Relaxed surfaces of PK3Ba2 (R-3m)

Miller indices refer to the conventional cell with roughly a = 4.7 Å, c = 58.5 Å. A slab's termination, or an adsorbate's site, needn't be the most stable one. Unless it was free, the lattice is the bulk crystal's, which may come from another functional.

A (0001) slab (2 Ba, 3 K and 1 P atoms, net moment 0.6 μB), relaxed in r2SCAN with the first atom held:
6
Lattice="4.713 0 0 -2.3565 4.0816 0 0 0 31.1284" pbc="T T F"
K 0 2.721 15.749
K 0 0 7.968
K 2.357 1.361 11.82
Ba 0 0 19.865
P 0 2.721 21.611
Ba 2.357 1.361 23.232

A (0001) slab (2 Ba, 3 K and 1 P atoms, net moment 0.7 μB), relaxed in r2SCAN with the first 2 atoms held:
6
Lattice="4.713 0 0 -2.3565 4.0816 0 0 0 31.3216" pbc="T T F"
Ba 0 2.721 15.943
P 2.357 1.361 17.623
K 0 0 8.008
K 2.357 1.361 11.833
Ba 0 0 19.304
K 2.357 1.361 23.271
